Relaxed structures: P-6m2 MoP(0001) on P21/c MoO2(010)

3 cells of MoP(0001) on 1 of MoO2(010), with [1-100] along [100]; the film is strained by +0.8% and −1.3% in the plane and +0.3% along its normal. The learned potential PET-MAD placed the film on the substrate, for up to three pairs of terminations. DFT then relaxed up to 6 Å on each side of the interface, with the rest of the substrate held and the rest of the film rigid, and the same atoms of each slab alone.

The interface (22 Mo, 20 O and 12 P atoms), relaxed in r2SCAN+rVV10:
54
Lattice="5.5338 0 0 -2.6986 4.8711 0 0 0 38.4" pbc="T T F"
O 0.161 0.01 6.956
O -0.855 2.703 7.249
Mo 4.905 1.095 8.302
Mo -1.967 3.765 8.399
O 3.235 1.938 9.168
O 1.826 4.236 9.233
O 0.453 1.832 9.625
O -0.8 4.432 9.696
Mo 2.061 1.383 10.718
Mo 0.754 3.479 10.779
O 3.636 0.439 11.659
O 2.386 3.035 11.773
O 0.956 0.585 12.079
O -0.492 2.874 12.166
Mo 4.865 1.039 13.12
Mo -2.03 3.832 13.196
O 3.289 1.97 14.058
O 1.828 4.254 14.161
O 0.425 1.82 14.549
O -0.816 4.412 14.629
Mo 2.098 1.387 15.541
Mo 0.764 3.476 15.639
O 3.665 0.517 16.434
O 2.52 3.063 16.466
O 1.045 0.641 17.069
O -0.419 2.909 17.064
Mo 4.878 1.053 18.005
Mo -2.05 3.795 18.069
O 1.564 4.085 18.523
O 3.13 1.841 18.798
Mo 1.808 1.128 20.333
Mo -1.09 2.558 20.252
Mo 1.956 4.396 20.409
P 0.912 2.705 21.814
P 3.639 1.055 21.909
P -1.759 4.328 21.867
Mo 1.803 1.085 23.489
Mo -0.921 2.702 23.464
Mo 1.858 4.315 23.494
P 3.667 1.077 25.076
P 0.928 2.707 25.074
P -1.818 4.331 25.077
Mo 1.814 1.073 26.663
Mo -0.93 2.696 26.663
Mo 1.859 4.32 26.663
P 3.663 1.077 28.261
P 0.919 2.701 28.261
P -1.825 4.324 28.261
Mo 1.813 1.069 29.849
Mo -0.931 2.693 29.849
Mo 1.858 4.316 29.849
P 3.664 1.073 31.443
P 0.92 2.697 31.443
P -1.824 4.321 31.443

The strained slab of P-6m2 MoP(0001) alone (12 Mo and 12 P atoms), relaxed in r2SCAN+rVV10:
24
Lattice="5.5338 0 0 -2.6986 4.8711 0 0 0 25.6" pbc="T T F"
Mo 1.824 1.108 7.294
Mo -0.921 2.732 7.294
Mo 1.869 4.355 7.294
P 3.682 1.118 8.69
P 0.938 2.742 8.69
P -1.806 4.365 8.69
Mo 1.83 1.115 10.372
Mo -0.914 2.739 10.372
Mo 1.876 4.363 10.372
P 3.684 1.124 11.952
P 0.94 2.748 11.952
P -1.804 4.372 11.952
Mo 1.829 1.114 13.556
Mo -0.915 2.738 13.556
Mo 1.874 4.362 13.556
P 3.678 1.119 15.155
P 0.934 2.743 15.155
P -1.81 4.366 15.155
Mo 1.828 1.111 16.742
Mo -0.916 2.734 16.742
Mo 1.873 4.358 16.742
P 3.679 1.115 18.336
P 0.935 2.739 18.336
P -1.809 4.363 18.336
